Relaxed structures: Ia-3 Y2O3(110) on Fm-3m PbSe(110)

2 cells of Y2O3(110) on 6 of PbSe(110), with [001] along [1-1-1]; the film is strained by +0.5% and +0.5% in the plane and −0.4% along its normal. The learned potential PET-MAD placed the film on the substrate, for up to three pairs of terminations. DFT then relaxed up to 6 Å on each side of the interface, with the rest of the substrate held and the rest of the film rigid, and the same atoms of each slab alone.

The strained slab of Ia-3 Y2O3(110) alone (120 O and 80 Y atoms), relaxed in r2SCAN+rVV10:
200
Lattice="8.6904 6.145 0 -8.6904 12.2901 0 0 0 30.24" pbc="T T F"
O -2.973 5.444 6.595
Y 2.809 7.886 6.632
O 7.191 8.251 6.56
Y -5.881 10.959 6.632
O -1.5 11.323 6.56
O -2.973 14.662 6.595
O 2.816 10.084 6.668
O -5.874 13.156 6.668
Y 0.604 1.329 6.823
Y 4.947 4.363 6.83
O 3.215 5.713 6.786
Y -3.744 7.436 6.83
O -5.475 8.785 6.787
Y 0.604 10.546 6.823
O 0.76 8.211 6.901
O -7.931 11.284 6.901
O 0.939 3.442 6.967
Y -1.149 4.263 6.995
O 0.939 12.659 6.967
Y -1.149 13.48 6.995
O 6.24 5.376 8.172
O -2.451 8.449 8.172
Y 4.308 10.552 8.189
Y -4.382 13.625 8.189
O 4.111 8.201 8.313
O -4.579 11.274 8.313
Y 1.96 4.636 8.435
Y 1.96 13.854 8.435
O -0.057 5.647 8.464
Y 6.328 7.642 8.499
Y -2.362 10.714 8.499
O -0.057 14.865 8.464
O 4.016 3.559 8.588
O -4.674 6.631 8.588
O -0.176 0.952 8.833
O -2.242 3.739 8.836
Y -0.332 7.832 8.781
O -0.176 10.169 8.833
O -2.241 12.956 8.836
Y -0.332 17.05 8.781
O 0.924 3.546 10.234
Y 5.096 4.807 10.192
Y -3.594 7.88 10.192
O 3.29 10.22 10.212
O 0.924 12.764 10.234
O -5.401 13.293 10.211
O 2.949 5.665 10.321
O -5.741 8.737 10.321
Y -0.961 4.786 10.404
Y 3.363 7.874 10.418
Y -5.327 10.946 10.418
Y -0.961 14.003 10.404
O 1.148 8.198 10.475
O -7.543 11.271 10.475
Y 1.074 1.337 10.638
O -1.554 6.993 10.571
O 5.527 6.974 10.559
O -3.163 10.046 10.559
Y 1.074 10.555 10.638
O -1.554 16.211 10.571
O -2.348 3.93 11.939
O -2.348 13.147 11.939
O 4.4 3.787 12.019
Y 2.141 4.402 12.016
O -4.291 6.859 12.019
Y 2.141 13.619 12.016
O -0.494 0.72 12.174
O -0.494 9.938 12.174
O 0.153 5.407 12.342
Y -0.17 7.671 12.257
Y 4.175 10.746 12.256
Y -4.515 13.818 12.256
O 0.153 14.625 12.342
Y -0.17 16.889 12.257
Y 6.209 7.874 12.497
O 3.95 8.488 12.494
Y -2.481 10.946 12.497
O -4.741 11.561 12.494
O 2.008 2.2 12.573
O 2.008 11.417 12.573
Y -1.398 4.797 13.881
Y -1.398 14.015 13.881
O 2.815 5.28 13.964
O -1.488 7.136 14.042
O 1.192 8.349 13.957
O -5.876 8.353 13.964
O -7.499 11.422 13.957
O -1.488 16.353 14.042
Y 0.634 1.328 14.121
Y 4.98 4.403 14.121
Y -3.711 7.475 14.121
Y 0.634 10.545 14.121
O 5.4 6.614 14.201
O -3.29 9.686 14.201
O -1.253 2.587 14.285
O -3.608 5.139 14.279
O -1.253 11.804 14.285
O -3.608 14.357 14.279
Y 3.229 7.477 14.362
Y -5.461 10.55 14.362
O 1.913 2.334 15.668
O -0.203 5.141 15.748
Y -0.027 7.476 15.744
O 1.912 11.552 15.668
O -0.203 14.358 15.748
Y -0.027 16.694 15.744
O 4.322 8.731 15.904
O -4.369 11.804 15.904
Y 2.002 4.602 15.986
Y 6.35 7.672 15.986
Y -2.341 10.745 15.986
Y 2.002 13.819 15.986
O -0.313 0.468 16.07
O -0.313 9.686 16.07
O 4.207 4.061 16.223
O -4.483 7.133 16.223
Y 4.032 10.942 16.226
Y -4.659 14.015 16.226
O 2.093 6.868 16.304
O -6.598 9.941 16.304
Y 0.778 1.725 17.61
Y 0.778 10.942 17.61
O 5.259 6.614 17.686
O -1.078 7.134 17.692
O -3.432 9.686 17.686
O -1.078 16.352 17.692
O -1.394 2.588 17.771
O -1.394 11.806 17.771
Y -0.975 4.797 17.851
O -3.198 5.139 17.93
Y 3.374 7.873 17.851
Y -5.317 10.945 17.851
Y -0.975 14.015 17.851
O -3.198 14.356 17.93
O 1.192 3.922 18.008
O 2.814 10.071 18.014
O -5.876 13.143 18.014
O 1.192 13.14 18.008
Y 5.402 4.402 18.091
Y -3.289 7.474 18.091
O 2.006 6.988 19.385
O -6.685 10.061 19.385
O 0.061 0.72 19.471
Y 6.497 7.471 19.477
O 0.061 9.938 19.471
Y -2.193 10.543 19.477
O 3.853 3.798 19.644
O -4.838 6.871 19.644
Y -0.174 7.676 19.692
Y 4.189 10.752 19.705
Y -4.501 13.824 19.705
Y -0.174 16.894 19.692
O 4.514 8.484 19.78
O -4.176 11.556 19.78
Y 1.862 4.82 19.92
Y 1.862 14.037 19.92
O 6.346 5.26 20.043
O -0.395 5.416 19.966
O -2.344 8.332 20.043
O -0.395 14.634 19.966
O -1.483 2.245 21.401
O -3.142 5.271 21.448
Y 2.993 7.901 21.351
Y -5.697 10.973 21.351
O -1.483 11.463 21.401
O -3.142 14.488 21.448
O 2.877 10.201 21.454
O -5.813 13.273 21.454
Y 0.673 1.355 21.591
Y 0.673 10.572 21.591
O 1.067 3.592 21.702
Y 4.979 4.382 21.679
Y -3.712 7.454 21.679
O 0.743 8.233 21.687
O -7.947 11.306 21.687
O 1.067 12.81 21.702
O 3.089 5.662 21.754
O -5.601 8.734 21.754
Y -1.085 4.483 21.978
Y -1.085 13.7 21.978
O 6.328 5.405 23.079
O 4.223 8.232 23.109
O -2.362 8.478 23.079
Y 4.409 10.507 23.141
O -4.467 11.304 23.109
Y -4.281 13.58 23.141
Y 2.038 4.634 23.289
Y 6.389 7.737 23.312
Y -2.301 10.81 23.312
Y 2.038 13.852 23.289
O 0.148 5.799 23.41
O 0.148 15.017 23.41
O 3.765 3.373 23.456
Y -0.364 7.97 23.491
O 3.765 12.591 23.456
Y -0.364 17.188 23.491
O -0.115 0.917 23.616
O -0.115 10.135 23.616
O -2.271 3.743 23.684
O -2.271 12.961 23.684

The interface (120 O, 66 Pb, 66 Se and 80 Y atoms), relaxed in r2SCAN+rVV10:
332
Lattice="8.6904 6.145 0 -8.6904 12.2901 0 0 0 56" pbc="T T F"
Se -0.003 2.986 7.449
Se -4.348 9.131 7.449
Se -0.003 9.132 7.449
Se 4.342 9.131 7.449
Se -4.348 15.276 7.449
Se -0.003 15.276 7.449
Pb 0.002 0.197 7.486
Pb -4.344 6.342 7.486
Pb 0.002 6.342 7.486
Pb 4.347 6.342 7.486
Pb -4.344 12.487 7.486
Pb 0.002 12.487 7.486
Pb -2.175 3.083 9.392
Pb 2.17 3.083 9.392
Se -2.171 6.138 9.416
Se 2.174 6.138 9.416
Se 6.519 6.138 9.416
Pb -6.521 9.228 9.392
Pb -2.175 9.228 9.392
Pb 2.17 9.228 9.392
Se -6.516 12.283 9.416
Se -2.171 12.283 9.416
Se 2.174 12.283 9.416
Pb -2.175 15.373 9.392
Pb 0.001 0.026 11.8
Se 0.002 3.039 11.8
Pb -4.344 6.171 11.8
Pb 0.001 6.171 11.8
Pb 4.347 6.171 11.8
Se -4.343 9.184 11.8
Se 0.002 9.184 11.8
Se 4.347 9.184 11.8
Pb -4.344 12.316 11.8
Pb 0.001 12.316 11.8
Se -4.343 15.33 11.8
Se 0.002 15.33 11.8
Pb -2.173 3.072 13.882
Pb 2.173 3.072 13.882
Se -2.173 6.145 13.882
Se 2.173 6.145 13.882
Se 6.518 6.145 13.882
Pb -6.518 9.217 13.882
Pb -2.173 9.217 13.882
Pb 2.173 9.217 13.882
Se -6.518 12.29 13.882
Se -2.173 12.29 13.882
Se 2.173 12.29 13.882
Pb -2.173 15.363 13.882
Pb 0 0 16.054
Se 0 3.072 16.054
Se 4.345 3.073 16.054
Pb -4.345 6.145 16.054
Pb 0 6.145 16.054
Pb 4.345 6.145 16.054
Se -4.345 9.217 16.054
Se 0 9.217 16.054
Se 4.345 9.217 16.054
Pb -4.345 12.29 16.054
Pb 0 12.29 16.054
Se 0 15.363 16.054
Pb -2.173 3.072 18.227
Pb 2.173 3.072 18.227
Se -2.173 6.145 18.227
Se 2.173 6.145 18.227
Se 6.518 6.145 18.227
Pb -6.518 9.217 18.227
Pb -2.173 9.217 18.227
Pb 2.173 9.217 18.227
Se -6.518 12.29 18.227
Se -2.173 12.29 18.227
Se 2.173 12.29 18.227
Pb -2.173 15.363 18.227
Pb 0 0 20.4
Se 0 3.072 20.4
Se 4.345 3.073 20.4
Pb -4.345 6.145 20.4
Pb 0 6.145 20.4
Pb 4.345 6.145 20.4
Se -4.345 9.217 20.4
Se 0 9.217 20.4
Se 4.345 9.217 20.4
Pb -4.345 12.29 20.4
Pb 0 12.29 20.4
Se 0 15.363 20.4
Pb -2.173 3.072 22.572
Pb 2.173 3.072 22.572
Se -2.173 6.145 22.572
Se 2.173 6.145 22.572
Se 6.518 6.145 22.572
Pb -6.518 9.218 22.572
Pb -2.173 9.217 22.572
Pb 2.173 9.217 22.572
Se -6.518 12.29 22.572
Se -2.173 12.29 22.572
Se 2.173 12.29 22.572
Pb -2.173 15.363 22.572
Pb 4.273 6.185 24.654
Se -4.324 9.218 24.727
Pb 0.109 12.263 24.715
Se -4.303 15.358 24.702
Se 0.015 15.376 24.702
Pb 0.01 18.393 24.669
Se -0.101 3.053 24.771
Pb -0.196 6.16 24.787
Se -0.038 9.216 24.76
Se 4.295 9.211 24.753
Pb -4.295 12.246 24.768
Pb -4.277 6.109 24.933
Se 2.117 6.114 26.795
Pb -6.346 9.211 26.817
Se -6.408 12.256 26.811
Se 2.202 12.265 26.79
Pb -2.285 15.413 26.785
Pb 2.157 2.911 26.887
Pb 2.028 9.245 26.93
Pb -2.149 3.112 26.975
Se 6.37 6.144 26.995
Se -2.093 6.085 27.121
Pb -2.092 9.112 27.311
Se -2.228 12.365 27.324
Pb 4.096 6.185 28.623
Se 0.041 2.601 28.86
Se 4.366 3.126 28.924
Pb -4.549 12.26 28.963
Se -4.433 9.349 29.09
Pb 0.06 13.327 29.077
Se 0.324 16.152 29.11
Se -0.069 9.363 29.3
Pb 0.193 5.333 29.482
Se 4.02 9.05 29.484
Pb 7.21 5.646 29.89
Pb 2.402 11.179 29.991
O -0.571 13.308 31.248
O -0.599 4.391 31.372
O -2.45 16.474 31.421
O 2.074 5.729 31.547
O -2.494 7.06 31.549
Y -4.577 7.783 31.506
Y 3.976 4.513 31.551
Y 1.808 7.996 31.66
O 1.342 10.156 31.748
Y -6.963 10.872 31.715
O -7.62 12.946 31.737
Y -2.684 14.079 31.698
Y -2.72 4.864 31.799
Y -0.589 2.124 31.878
Y -0.706 11.148 31.902
O 3.774 11.769 31.905
O 2.14 14.818 31.91
O -2.832 11.915 31.989
O 5.99 8.858 32.13
O -4.75 14.798 32.183
Y 0.501 5.116 33.186
Y 0.499 14.219 33.189
O 0.464 7.414 33.317
O 3.077 8.597 33.319
O -5.642 11.597 33.304
O 4.658 5.51 33.357
O -3.958 8.624 33.39
Y -6.252 13.786 33.413
O 0.393 16.541 33.377
Y -1.809 7.731 33.491
Y 2.484 10.819 33.527
Y -1.817 16.974 33.523
O 0.613 2.887 33.583
O 7.279 6.858 33.618
O -1.426 9.939 33.604
O 0.538 12.03 33.626
O -1.765 14.62 33.601
O -1.7 5.411 33.719
Y 5.147 7.729 33.744
Y -3.583 10.825 33.739
O 3.79 11.814 35.046
O 1.654 5.407 35.111
Y 1.863 7.72 35.134
Y -6.861 10.769 35.131
O 1.64 14.581 35.126
O -4.947 14.852 35.07
O 6.191 8.988 35.321
O -2.504 12.063 35.302
Y -0.478 1.79 35.359
Y 3.857 4.825 35.375
Y -4.817 7.933 35.378
O 1.556 9.939 35.445
Y -0.491 11.003 35.379
O -7.155 12.993 35.422
O 6.07 4.299 35.602
Y -2.785 5.054 35.63
O -2.619 7.386 35.619
Y -2.82 14.267 35.593
O 3.944 7.113 35.697
O -4.756 10.199 35.696
Y 2.639 1.973 36.992
Y 2.639 11.19 36.992
O 7.119 6.862 37.068
O 0.782 7.382 37.074
O -1.571 9.934 37.068
O 0.782 16.6 37.074
O 0.466 2.836 37.153
Y 0.886 5.045 37.232
Y 5.234 8.121 37.232
Y -3.457 11.193 37.232
O 0.466 12.054 37.153
Y 0.886 14.263 37.232
O -1.338 5.387 37.312
O -1.338 14.604 37.312
O 3.052 4.17 37.39
O 4.675 10.319 37.395
O -4.016 13.391 37.395
O 3.052 13.388 37.39
Y -1.428 7.722 37.472
Y -1.428 16.94 37.472
O 3.858 7.25 38.779
O -4.832 10.323 38.779
Y -0.344 1.577 38.856
O 1.915 10.179 38.859
Y -0.344 10.795 38.856
O -6.775 13.252 38.859
O 5.712 4.041 39.014
O -2.979 7.113 39.014
Y -2.655 4.847 39.096
Y 1.69 7.921 39.096
Y -7 10.994 39.096
Y -2.655 14.064 39.096
O 6.359 8.728 39.181
O -2.331 11.8 39.181
Y 3.724 5.049 39.337
O 1.465 5.664 39.333
Y -4.966 8.122 39.337
O 1.465 14.881 39.333
O -0.477 8.592 39.413
O -0.476 17.81 39.413
Y 4.808 8.118 40.72
Y -3.883 11.19 40.72
O 0.33 2.455 40.804
O -1.293 5.525 40.797
O 0.33 11.673 40.804
O -1.293 14.742 40.797
O 4.718 10.456 40.881
O -3.973 13.529 40.881
O 2.915 3.789 41.04
Y -1.851 7.721 40.961
Y 2.495 10.796 40.961
O 2.915 13.007 41.04
Y -6.196 13.868 40.961
Y -1.851 16.938 40.961
O 4.952 5.907 41.124
O 2.598 8.46 41.119
O -3.738 8.98 41.124
O -6.093 11.532 41.119
Y 0.745 4.653 41.201
Y 0.745 13.87 41.201
O -0.572 8.727 42.508
O -0.572 17.945 42.508
Y -2.512 4.652 42.584
O 6.003 8.461 42.588
O -2.687 11.534 42.588
Y -2.512 13.869 42.584
O 1.837 5.907 42.743
O 1.837 15.124 42.743
Y -0.483 1.777 42.826
Y 3.865 4.848 42.826
Y -4.826 7.92 42.826
Y -0.483 10.995 42.826
O -2.798 6.861 42.91
O -2.798 16.079 42.91
O 1.722 1.236 43.062
O -0.392 4.044 43.143
Y 1.547 8.118 43.066
O 1.722 10.454 43.062
Y -7.144 11.19 43.066
O -0.392 13.261 43.143
Y 6.998 5.06 44.449
Y -1.693 8.132 44.449
O 2.76 3.769 44.509
O 5.1 10.453 44.522
O 2.76 12.987 44.509
O -3.59 13.526 44.522
O 4.799 5.916 44.604
O -3.892 8.988 44.604
Y 0.875 5.062 44.684
Y 5.228 8.113 44.666
Y -3.462 11.186 44.666
Y 0.875 14.28 44.684
O 0.338 7.253 44.847
O 3.008 8.457 44.761
O -5.683 11.53 44.761
O 0.338 16.471 44.847
O 7.418 7.263 44.871
O -1.273 10.336 44.871
Y 2.915 10.771 44.891
Y -5.775 13.843 44.891
O -0.533 4.204 46.252
Y 3.959 4.648 46.307
O -2.473 7.088 46.254
Y -4.731 7.721 46.307
O -0.533 13.422 46.252
O -2.473 16.305 46.254
O 1.378 10.167 46.494
O -7.312 13.24 46.494
Y -2.688 4.84 46.592
O 1.989 5.629 46.623
Y -2.688 14.058 46.592
O 1.989 14.847 46.623
Y 1.706 7.87 46.655
Y -6.985 10.942 46.655
O 5.78 8.709 46.774
O -2.911 11.781 46.774
Y -0.618 1.961 46.902
Y -0.618 11.178 46.902
O 3.835 11.663 46.909
O -4.856 14.735 46.909
Y 0.317 5.059 48.103
O 0.247 7.305 48.124
Y 0.317 14.276 48.103
O 0.247 16.522 48.124
O 4.674 5.542 48.185
O -4.016 8.614 48.185
Y -1.86 7.692 48.267
O 3.137 8.692 48.305
Y 2.453 10.779 48.259
O -5.554 11.765 48.305
Y -6.237 13.851 48.259
Y -1.86 16.91 48.267
O 7.129 6.864 48.423
O -1.562 9.937 48.423
O 0.829 2.945 48.5
O -1.833 5.45 48.527
Y 5.054 7.583 48.463
Y -3.637 10.655 48.463
O 0.829 12.163 48.5
O -1.833 14.668 48.527

The strained slab of Ia-3 Y2O3(110) alone (120 O and 80 Y atoms), relaxed in r2SCAN+rVV10:
200
Lattice="8.6904 6.145 0 -8.6904 12.2901 0 0 0 30.24" pbc="T T F"
O -0.548 4.174 6.556
O -2.492 7.135 6.62
O -0.548 13.392 6.556
O -2.492 16.353 6.62
Y 4.075 4.56 6.758
O 2.203 5.766 6.847
Y -4.615 7.633 6.758
O 1.112 9.981 6.796
O -7.578 13.053 6.796
O 2.203 14.983 6.847
Y -2.584 4.856 6.934
Y -2.584 14.073 6.934
Y 1.728 7.935 6.96
Y -6.963 11.007 6.96
Y -0.628 2.069 7.111
O 5.856 8.799 7.138
Y -0.628 11.287 7.111
O -2.834 11.871 7.138
O 3.891 11.729 7.18
O -4.8 14.802 7.18
Y 0.544 5.043 8.271
Y 0.544 14.261 8.271
O 0.426 7.364 8.545
O 3.052 8.58 8.486
O -5.639 11.652 8.486
O 0.426 16.581 8.545
O 4.703 5.504 8.556
O -3.987 8.577 8.556
Y 2.474 10.786 8.573
Y -6.216 13.859 8.572
Y -1.816 7.74 8.652
Y -1.816 16.958 8.652
O 0.609 2.841 8.794
O -1.694 5.414 8.841
O 7.26 6.869 8.788
O -1.43 9.942 8.788
O 0.609 12.059 8.794
O -1.694 14.632 8.841
Y 5.135 7.738 8.896
Y -3.555 10.811 8.896
O 3.762 11.787 10.2
O -4.929 14.86 10.2
O 1.666 5.38 10.274
Y 1.854 7.702 10.322
Y -6.837 10.775 10.322
O 1.666 14.598 10.274
Y -0.469 1.776 10.539
O 6.19 8.987 10.458
Y -0.469 10.993 10.539
O -2.5 12.06 10.458
Y 3.866 4.833 10.554
Y -4.825 7.905 10.554
O 1.552 9.924 10.593
O -7.139 12.997 10.593
O 6.078 4.3 10.769
Y -2.796 5.049 10.768
O -2.613 7.373 10.769
Y -2.796 14.267 10.768
O 3.949 7.117 10.852
O -4.742 10.19 10.852
Y 2.64 1.965 12.15
Y 2.64 11.183 12.15
O 7.121 6.854 12.226
O 0.784 7.374 12.232
O -1.569 9.927 12.226
O 0.784 16.592 12.232
O 0.468 2.829 12.311
O 0.468 12.046 12.311
Y 0.887 5.038 12.39
Y 5.236 8.113 12.39
Y -3.455 11.185 12.39
Y 0.887 14.255 12.39
O 3.054 4.163 12.548
O -1.336 5.379 12.47
O 3.054 13.38 12.548
O -1.336 14.597 12.47
Y -1.426 7.715 12.63
O 4.676 10.311 12.554
O -4.014 13.383 12.554
Y -1.426 16.932 12.63
O 3.86 7.243 13.937
O -4.831 10.315 13.937
Y -0.342 1.569 14.014
O 1.917 10.172 14.017
Y -0.342 10.787 14.014
O -6.774 13.244 14.017
O -2.977 7.105 14.172
O -2.977 16.323 14.172
Y -2.653 4.839 14.254
Y 1.692 7.914 14.254
O 6.361 8.72 14.339
Y -6.998 10.986 14.254
O -2.33 11.793 14.339
Y -2.653 14.057 14.254
Y 3.726 5.042 14.495
O 1.467 5.656 14.491
Y -4.964 8.114 14.495
O 1.467 14.874 14.491
O -0.475 8.585 14.571
O -0.475 17.802 14.571
Y 4.81 8.11 15.878
Y -3.881 11.182 15.878
O 0.332 2.448 15.962
O -1.291 5.517 15.955
O 4.72 10.449 16.039
O 0.332 11.665 15.962
O -3.971 13.521 16.039
O -1.291 14.735 15.955
Y -1.849 7.713 16.119
Y 2.497 10.788 16.119
Y -6.194 13.861 16.119
Y -1.849 16.931 16.119
O 2.917 3.781 16.198
O 2.917 12.999 16.198
O 4.954 5.899 16.282
O 2.599 8.452 16.277
O -3.736 8.972 16.282
O -6.091 11.525 16.277
Y 0.746 4.645 16.359
Y 0.746 13.862 16.359
Y -2.51 4.644 17.742
O 6.005 8.454 17.746
O -0.571 8.719 17.666
O -2.686 11.526 17.746
Y -2.51 13.862 17.742
O -0.571 17.937 17.666
O 1.839 5.899 17.901
O 1.839 15.117 17.901
Y -0.481 1.77 17.984
Y 3.867 4.84 17.984
Y -4.824 7.913 17.984
Y -0.481 10.987 17.984
O -2.796 6.854 18.068
O -2.796 16.071 18.068
O 1.724 1.229 18.221
Y 1.549 8.11 18.224
O 1.724 10.446 18.221
Y -7.142 11.183 18.224
O -0.39 4.036 18.301
O -0.39 13.254 18.301
Y 7 5.052 19.607
Y -1.691 8.125 19.607
O 2.762 3.762 19.667
O 5.102 10.445 19.68
O 2.761 12.979 19.667
O -3.588 13.518 19.68
Y 0.877 5.055 19.842
O 4.801 5.908 19.762
Y 5.23 8.106 19.824
O -3.89 8.981 19.762
Y -3.461 11.178 19.824
Y 0.877 14.272 19.842
O 3.009 8.449 19.919
O -5.681 11.522 19.919
O 0.34 7.246 20.005
O 7.419 7.256 20.029
O -1.271 10.328 20.029
Y 2.917 10.763 20.049
Y -5.774 13.836 20.049
O 0.34 16.463 20.005
O -0.531 4.196 21.41
O -2.471 7.08 21.412
O -0.531 13.414 21.41
O -2.471 16.298 21.412
Y 3.961 4.641 21.465
Y -4.729 7.713 21.465
Y -2.687 4.833 21.75
O 1.38 10.159 21.652
O -7.31 13.232 21.652
Y -2.687 14.05 21.75
O 1.991 5.621 21.781
Y 1.707 7.862 21.813
Y -6.983 10.935 21.813
O 1.991 14.839 21.781
O 5.782 8.701 21.932
O -2.909 11.774 21.932
Y -0.616 1.953 22.06
Y -0.616 11.171 22.06
O 3.837 11.655 22.067
O -4.854 14.728 22.067
Y 0.319 5.051 23.261
O 4.676 5.534 23.343
O 0.248 7.297 23.282
O -4.014 8.606 23.343
Y 0.319 14.269 23.261
O 0.248 16.515 23.282
Y -1.859 7.685 23.425
Y 2.455 10.771 23.417
Y -6.235 13.844 23.417
Y -1.859 16.902 23.425
O 3.139 8.685 23.463
O -5.552 11.757 23.463
O 7.131 6.856 23.581
Y 5.056 7.575 23.621
O -1.56 9.929 23.581
Y -3.635 10.648 23.621
O 0.83 2.937 23.658
O -1.832 5.442 23.685
O 0.83 12.155 23.658
O -1.832 14.66 23.685
